Relaxed surfaces of Ta2CrB2 (P4/mbm)

Miller indices refer to the conventional cell with roughly a = 5.9 Å, c = 3.2 Å. A slab's termination, or an adsorbate's site, needn't be the most stable one. Unless it was free, the lattice is the bulk crystal's, which may come from another functional.

A (311) slab (28 B, 14 Cr and 28 Ta atoms), relaxed in PBEsol:
70
Lattice="6.7048 0 0 2.0754 10.31 0 0 0 25.7253" pbc="T T F"
Ta 2.959 9.69 7.555
Ta 3.499 1.007 7.668
B 1.332 1.54 7.763
B 3.485 7.472 7.987
Cr 4.318 3.44 8.147
Cr 5.359 8.743 8.141
B 7.383 9.848 8.143
Ta 5.282 6.074 8.54
B 7.541 5.3 8.571
Ta 7.843 7.588 8.644
Ta 6.064 1.672 8.988
B 6.409 4.038 9.023
Ta 1.946 3.287 9.162
Cr 2.827 5.804 9.528
B 8.567 9.664 9.563
Cr 1.834 0.593 9.697
B 3.8 1.91 9.733
B 6.007 7.587 10.124
Ta 3.709 8.321 10.131
Ta 6.309 9.922 10.265
Ta 4.558 3.985 10.604
Ta 7.114 5.586 10.848
B 4.833 6.319 10.799
B 4.993 1.697 11.138
Cr 6.99 2.945 11.21
B 2.271 4.231 11.309
Cr 8.001 8.095 11.251
Ta 0.107 0.315 11.692
B 4.463 9.9 11.724
Ta 2.704 1.933 11.83
Ta 2.985 6.299 12.28
Ta 5.573 7.907 12.441
B 3.299 8.632 12.445
B 3.43 4.008 12.746
Cr 4.39 0.12 12.863
Cr 5.428 5.275 12.863
B 7.426 6.541 12.979
B 0.852 1.918 13.28
Ta 5.283 2.643 13.285
Ta 1.165 4.251 13.445
Ta 8.151 8.616 13.896
B 6.393 0.649 14.001
Ta 4.044 10.235 14.033
B 1.879 6.319 14.416
Cr 2.855 2.455 14.475
Cr 3.865 7.604 14.515
B 5.863 8.853 14.587
B 6.023 4.23 14.927
Ta 3.742 4.964 14.877
Ta 6.298 6.565 15.121
Ta 4.546 0.628 15.46
Ta 7.147 2.228 15.594
B 4.849 2.963 15.601
B 7.056 8.64 15.992
Cr 2.317 9.957 16.028
B 2.289 0.886 16.162
Cr 1.324 4.746 16.197
Ta 2.205 7.263 16.563
B 4.447 6.512 16.702
Ta 4.791 8.877 16.737
Ta 3.012 2.962 17.081
Ta 5.573 4.476 17.185
B 3.315 5.25 17.154
B 3.472 0.702 17.583
Cr 5.497 1.807 17.585
Cr 6.537 7.109 17.578
B 0.666 3.078 17.739
B 2.819 9.009 17.962
Ta 7.357 9.543 18.057
Ta 1.192 0.86 18.17

A (210) slab (32 B, 16 Cr and 32 Ta atoms), relaxed in PBEsol:
80
Lattice="3.2166 0 0 0 26.3091 0 0 0 25.4236" pbc="T T F"
Cr 1.608 24.922 7.636
B 1.608 6.157 8.016
B 1.608 9.434 8.033
B 1.608 19.331 8.002
B 1.608 22.695 7.994
Ta 0 20.971 8.239
Ta 0 7.791 8.251
Ta 0 0.477 8.657
Ta 0 13.741 8.704
Cr 1.608 2.589 8.818
Ta 0 4.762 8.83
Cr 1.608 15.717 8.827
Ta 0 17.922 8.811
Ta 0 10.633 9.158
Ta 0 23.805 9.229
B 1.608 8.896 9.68
B 1.608 22.039 9.657
B 1.608 12.306 9.796
B 1.608 25.439 9.787
Cr 1.608 6.585 10.131
Cr 1.608 19.741 10.111
B 1.608 0.878 10.37
B 1.608 14.035 10.369
B 1.608 4.245 10.49
B 1.608 17.404 10.473
Ta 0 2.52 10.906
Ta 0 15.678 10.922
Ta 0 8.387 11.279
Ta 0 21.526 11.29
Cr 1.608 10.538 11.359
Cr 1.608 23.677 11.418
Ta 0 12.688 11.501
Ta 0 25.829 11.509
Ta 0 5.352 11.873
Ta 0 18.518 11.855
B 1.608 3.647 12.283
B 1.608 16.814 12.274
B 1.608 7.003 12.413
B 1.608 20.164 12.41
Cr 1.608 1.31 12.709
Cr 1.608 14.475 12.714
B 1.608 8.782 13.01
B 1.608 21.931 13.014
B 1.608 12.138 13.141
B 1.608 25.28 13.15
Ta 0 10.434 13.551
Ta 0 23.577 13.569
Ta 0 3.098 13.923
Ta 0 16.266 13.915
Cr 1.608 18.418 14.005
Cr 1.608 5.248 14.065
Ta 0 7.398 14.145
Ta 0 20.569 14.133
Ta 0 0.107 14.501
Ta 0 13.265 14.518
B 1.608 11.54 14.934
B 1.608 24.69 14.951
B 1.608 1.75 15.055
B 1.608 14.907 15.054
Cr 1.608 9.2 15.292
Cr 1.608 22.353 15.313
B 1.608 3.479 15.627
B 1.608 16.655 15.637
B 1.608 6.889 15.743
B 1.608 20.056 15.766
Ta 0 18.289 16.195
Ta 0 5.152 16.266
Cr 1.608 0.068 16.597
Ta 0 11.023 16.594
Cr 1.608 13.196 16.605
Ta 0 24.172 16.613
Ta 0 2.044 16.72
Ta 0 15.308 16.766
Ta 0 7.994 17.173
Ta 0 21.124 17.185
B 1.608 6.351 17.391
B 1.608 9.629 17.408
B 1.608 19.4 17.43
B 1.608 22.764 17.422
Cr 1.608 17.173 17.788

A (111) slab (20 B, 10 Cr and 20 Ta atoms), relaxed in PBEsol with the first 20 atoms held:
50
Lattice="6.7048 0 0 1.5431 6.5249 0 0 0 27.4072" pbc="T T F"
Cr 0.266 0.211 11.62
Ta 1.97 2.295 11.62
Cr 4.39 3.473 11.62
Ta 6.811 4.651 11.62
B 6.393 2.406 12.323
Ta 4.55 0.948 12.539
B 2.269 0.33 12.893
B 4.968 5.395 12.893
Ta 2.687 4.777 13.246
B 0.844 3.319 13.462
Ta 0.426 1.074 14.165
Cr 2.847 2.252 14.165
Ta 5.268 3.43 14.165
Cr 6.971 5.515 14.165
B 4.85 1.185 14.868
Ta 4.55 6.252 15.084
B 3.424 4.174 15.437
B 2.269 5.634 15.437
Ta 1.144 3.557 15.791
B 6.005 2.099 16.007
Ta 0.876 3.345 7.625
B 6.501 1.394 7.905
B 5.434 2.744 7.905
Ta 4.256 0.715 8.25
B 3.962 5.787 8.433
Cr 1.785 1.43 9.021
Ta 3.532 3.523 9.031
Cr 5.927 4.671 9.021
Ta 1.66 5.888 9.031
B 1.24 3.633 9.782
Ta 6.1 2.174 10.064
B 4.974 0.085 10.344
B 3.808 1.558 10.344
Ta 4.236 6.003 10.723
B 2.394 4.546 10.898
Cr 1.309 1.03 16.721
Ta 3.725 2.209 16.721
Cr 5.428 4.299 16.721
Ta 7.131 6.38 16.721
B 4.857 6.494 17.397
Ta 3.008 5.032 17.592
B 1.861 2.967 18.025
B 7.44 4.391 18.025
Ta 6.322 2.349 18.315
B 4.49 0.9 18.661
Ta 2.186 0.95 19.151
Cr 3.874 3.158 19.168
Ta 5.552 5.171 19.151
Cr 8.089 6.305 19.168
B 3.355 5.306 19.823

A (210) slab (16 B, 8 Cr and 16 Ta atoms), relaxed in PBEsol with the first 15 atoms held:
40
Lattice="3.2166 0 0 0 13.1545 0 0 0 25.1293" pbc="T T F"
Ta 0 2.522 10.921
Ta 0 8.368 11.287
Cr 1.608 10.524 11.396
Ta 0 12.68 11.506
Ta 0 5.371 11.871
B 1.608 3.652 12.279
B 1.608 7.01 12.417
Cr 1.608 1.315 12.712
B 1.608 8.776 13.006
B 1.608 12.133 13.144
Ta 0 10.414 13.552
Ta 0 3.106 13.918
Cr 1.608 5.262 14.027
Ta 0 7.418 14.137
Ta 0 0.109 14.502
Cr 1.608 11.77 7.629
B 1.608 6.197 7.999
B 1.608 9.552 7.986
Ta 0 7.829 8.225
Ta 0 0.49 8.656
Cr 1.608 2.602 8.82
Ta 0 4.787 8.83
Ta 0 10.66 9.226
B 1.608 8.89 9.65
B 1.608 12.294 9.78
Cr 1.608 6.59 10.114
B 1.608 0.886 10.367
B 1.608 4.249 10.487
B 1.608 11.538 14.934
B 1.608 1.76 15.048
Cr 1.608 9.209 15.294
B 1.608 3.495 15.615
B 1.608 6.901 15.73
Ta 0 5.165 16.249
Cr 1.608 0.085 16.592
Ta 0 11.044 16.599
Ta 0 2.061 16.713
Ta 0 8.009 17.159
B 1.608 6.362 17.374
B 1.608 9.651 17.403

A (320) slab (28 B, 14 Cr and 28 Ta atoms), relaxed in PBEsol with the first 30 atoms held:
70
Lattice="3.2166 0 0 0 21.2111 0 0 0 27.2341" pbc="T T F"
B 1.608 8.061 11.347
Ta 0 0.521 11.37
B 1.608 13.236 11.432
Cr 1.608 19.579 11.529
B 1.608 4.712 11.626
B 1.608 9.887 11.712
Ta 0 17.427 11.688
Ta 0 11.58 12.05
Cr 1.608 2.447 12.345
Ta 0 14.526 12.639
Ta 0 8.679 13.002
B 1.608 16.219 12.978
B 1.608 0.183 13.064
Cr 1.608 6.526 13.161
Ta 0 4.374 13.32
B 1.608 12.87 13.258
B 1.608 18.045 13.343
Ta 0 19.738 13.682
Cr 1.608 10.606 13.976
Ta 0 1.473 14.271
B 1.608 3.166 14.61
Ta 0 16.837 14.633
B 1.608 8.341 14.695
Cr 1.608 14.685 14.792
B 1.608 21.029 14.889
B 1.608 4.992 14.975
Ta 0 12.532 14.951
Ta 0 6.685 15.314
Cr 1.608 18.764 15.608
Ta 0 9.631 15.903
Cr 1.608 20.387 7.63
Ta 0 5.409 8.189
Cr 1.608 3.354 8.335
B 1.608 18.18 8.273
Ta 0 1.121 8.425
B 1.608 14.854 8.702
Ta 0 16.508 8.716
Cr 1.608 7.249 9.129
Ta 0 19.445 9.345
Ta 0 13.562 9.706
B 1.608 21.143 9.7
B 1.608 5.077 9.809
Cr 1.608 11.391 9.963
B 1.608 17.745 10.002
B 1.608 1.736 10.066
Ta 0 9.27 10.06
Ta 0 3.427 10.42
Cr 1.608 15.514 10.749
Ta 0 6.372 11.009
B 1.608 11.336 16.24
Ta 0 3.789 16.27
B 1.608 16.532 16.285
Cr 1.608 1.677 16.416
B 1.608 7.97 16.545
B 1.608 13.124 16.589
Ta 0 20.698 16.66
Ta 0 14.862 17.012
Cr 1.608 5.706 17.193
Ta 0 17.798 17.558
B 1.608 19.531 17.743
B 1.608 3.463 17.917
Ta 0 11.838 17.855
Cr 1.608 9.861 17.979
B 1.608 16.185 17.979
B 1.608 0.149 18.111
Ta 0 7.68 18.256
Ta 0 1.8 18.611
Ta 0 4.751 19.208
B 1.608 6.4 19.239
B 1.608 3.138 19.615

A (001) slab (16 B, 8 Cr and 16 Ta atoms), relaxed in PBEsol with the first 20 atoms held:
40
Lattice="5.8829 0 0 0 5.8829 0 0 0 26.1581" pbc="T T F"
Ta 1.879 1.062 10.667
Ta 4.821 1.879 10.667
Ta 1.062 4.003 10.667
Ta 4.003 4.821 10.667
Cr 0 0 12.275
B 3.6 0.658 12.275
B 0.658 2.283 12.275
Cr 2.941 2.941 12.275
B 5.225 3.6 12.275
B 2.283 5.225 12.275
Ta 1.879 1.062 13.883
Ta 4.821 1.879 13.883
Ta 1.062 4.003 13.883
Ta 4.003 4.821 13.883
Cr 0 0 15.492
B 3.6 0.658 15.492
B 0.658 2.283 15.492
Cr 2.941 2.941 15.492
B 5.225 3.6 15.492
B 2.283 5.225 15.492
Ta 1.889 1.052 7.513
Ta 4.831 1.889 7.513
Ta 1.052 3.994 7.513
Ta 3.994 4.831 7.513
Cr 0 0 9.031
B 3.599 0.657 9.042
B 0.657 2.284 9.042
Cr 2.941 2.941 9.031
B 5.226 3.599 9.042
B 2.284 5.226 9.042
Ta 1.858 1.084 17.124
Ta 4.799 1.858 17.124
Ta 1.084 4.025 17.124
Ta 4.025 4.799 17.124
Cr 0 0 18.641
B 3.546 0.605 18.638
B 0.605 2.337 18.638
Cr 2.941 2.941 18.641
B 5.278 3.546 18.638
B 2.337 5.278 18.638
